Relaxed surfaces of La3NiInS7 (P63)

Miller indices refer to the conventional cell with roughly a = 10.1 Å, c = 6.3 Å. A slab's termination, or an adsorbate's site, needn't be the most stable one. Unless it was free, the lattice is the bulk crystal's, which may come from another functional.

A (10-10) slab with H added as an adsorbate (HIn2La6Ni2S14, net moment 0.4 μB), relaxed in RPBE with the first 15 atoms held:
25
Lattice="6.5005 0 0 0 10.2421 0 0 0 24.2807" pbc="T T F"
S 1.396 2.801 7.131
S 1.394 7.439 7.134
In 0.477 5.117 7.848
S 4.508 5.121 7.767
La 0.536 10.238 7.767
S 2.938 -0.001 8.997
La 3.301 3.006 9.314
La 3.299 7.235 9.314
S 5.952 1.644 9.876
S 5.951 8.595 9.877
S 1.499 5.12 10.207
Ni 1.256 0 10.918
Ni 4.507 10.241 10.86
S 4.749 5.121 11.572
S 2.701 1.646 11.902
S 2.757 8.552 11.917
La 0.018 2.842 12.356
La 0.025 7.394 12.356
S 6.377 10.235 13.093
S 1.447 5.117 13.887
La 3.79 10.232 13.95
In 4.04 5.12 14.004
S 4.803 2.842 14.734
S 4.827 7.38 14.752
H 1.091 5.125 15.191
